Relaxed surfaces of ZnInAlSe4 (I-4)

Miller indices refer to the conventional cell with roughly a = 5.8 Å, c = 11.0 Å. A slab's termination, or an adsorbate's site, needn't be the most stable one. Unless it was free, the lattice is the bulk crystal's, which may come from another functional.

A (101) slab (3 Al, 3 In, 12 Se and 3 Zn atoms), relaxed in r2SCAN with the first 7 atoms held:
21
Lattice="5.7587 0 0 -2.8793 6.2002 0 0 0 28.2645" pbc="T T F"
Se 1.515 5.511 12.27
Zn 2.879 3.526 12.804
Se 1.484 1.555 13.312
Al 0 5.957 14.079
Se -1.515 4.215 14.741
In 0 2.189 15.354
Se 4.274 0.148 15.994
Se 4.319 1.96 7.09
Zn 5.443 0.277 8.224
Se 1.54 4.273 8.197
Al 2.971 2.443 8.891
Se 1.463 0.741 9.773
In -0.004 4.811 10.198
Se 4.267 2.83 10.931
Se 1.475 2.784 17.453
Zn 2.904 0.871 17.872
Se -1.258 4.976 18.392
Al 0.026 3.121 19.321
Se 4.194 1.428 19.949
In 2.538 5.373 19.921
Se 1.287 3.65 21.242

A (100) slab (4 Al, 4 In, 16 Se and 4 Zn atoms), relaxed in r2SCAN:
28
Lattice="5.7587 0 0 0 10.9821 0 0 0 26.0071" pbc="T T F"
Se 1.388 6.81 7.132
Se 4.514 9.635 7.067
Al 0.03 8.161 8.409
Zn 2.527 5.962 8.947
In 3.234 10.452 9.02
Se 1.504 3.999 10.025
Se 4.371 1.519 10.146
Se 4.317 7.082 10.068
Se 1.25 9.427 10.188
In 5.729 5.485 11.537
Zn 0.028 0.064 11.581
Al 2.868 2.757 11.569
Se 4.377 9.499 12.93
Se 1.38 1.519 12.984
Se 1.499 7.01 13.023
Se 4.261 4.008 13.077
Zn 2.852 5.556 14.426
Al 0.011 8.248 14.438
In 2.909 10.976 14.47
Se 1.63 3.936 15.819
Se 4.321 1.591 15.939
Se 4.267 7.01 15.861
Se 1.375 9.49 15.982
In 5.404 4.961 16.987
Zn 0.352 0.471 17.06
Al 2.849 2.67 17.599
Se 1.492 1.319 18.875
Se 4.124 4.144 18.94

A (121) slab (5 Al, 5 In, 20 Se and 5 Zn atoms), relaxed in r2SCAN with the first 13 atoms held:
35
Lattice="6.8361 0 0 0.4404 10.6237 0 0 0 27.5193" pbc="T T F"
Se 1.225 6.176 11.404
Al 5.844 5.362 11.834
Se 7.226 9.772 12.185
Zn 4.851 9.164 12.46
Se 5.611 3.188 12.827
Se 4.901 6.893 13.426
In 2.426 6.143 13.714
Se 3.211 0.134 13.912
Al 1.433 9.944 14.341
Se 2.375 3.731 14.692
Zn 6.836 3.122 14.968
Se 1.2 7.77 15.335
Se 0.05 0.851 15.933
Se 2.347 0.542 7.09
Se 7.018 8.077 7.473
Zn 0.735 10.336 7.867
Se 5.653 1.447 8.829
In 5.145 7.77 9.003
Al 3.37 0.703 9.134
Se 4.822 5.213 9.645
Se 3.565 9.202 10.357
Zn 2.66 4.496 10.47
Se 2.458 2.181 10.876
In 6.764 1.556 11.167
In 4.36 0.252 16.283
Se 5.558 4.716 16.288
Al 3.369 3.828 16.889
Se 4.691 8.414 17.182
Zn 2.331 7.855 17.614
Se 3.318 1.799 18.008
In 6.826 5.128 18.439
Se 2.501 5.446 18.468
Al 6.132 8.224 19.036
Se 1.246 9.363 19.116
Se 5.637 6.32 20.304

A (112) slab (4 Al, 4 In, 16 Se and 4 Zn atoms), relaxed in r2SCAN with the first 10 atoms held:
28
Lattice="6.8361 0 0 0 8.144 0 0 0 27.4574" pbc="T T F"
Zn 1.985 0 11.357
Al 5.403 2.036 11.357
In 1.985 4.072 11.357
Se 5.17 2.121 13.746
Se 5.196 6.023 13.712
Se 2.035 0.021 13.824
Se 1.935 4.051 13.96
In 6.396 0 14.628
Zn 6.396 4.072 14.628
Al 2.978 6.108 14.628
Se 3.382 5.988 7.098
Se 0.158 4.04 7.247
Se 0.275 8.141 7.189
Al 1.096 6.042 7.996
Zn 4.933 4.441 8.208
In 4.914 7.7 8.251
Se 0.86 6.195 10.415
Se 0.792 1.946 10.451
Se 4.457 4.062 10.547
Se 4.353 8.138 10.711
Se 6.418 4.396 16.948
Se 2.725 6.147 17.091
Se 6.133 0.178 17.246
Zn 3.742 0.156 17.439
Se 2.378 2.109 17.501
Al 0.003 2.353 18.089
In 4.111 4.013 18.094
Se 5.486 2.828 19.979
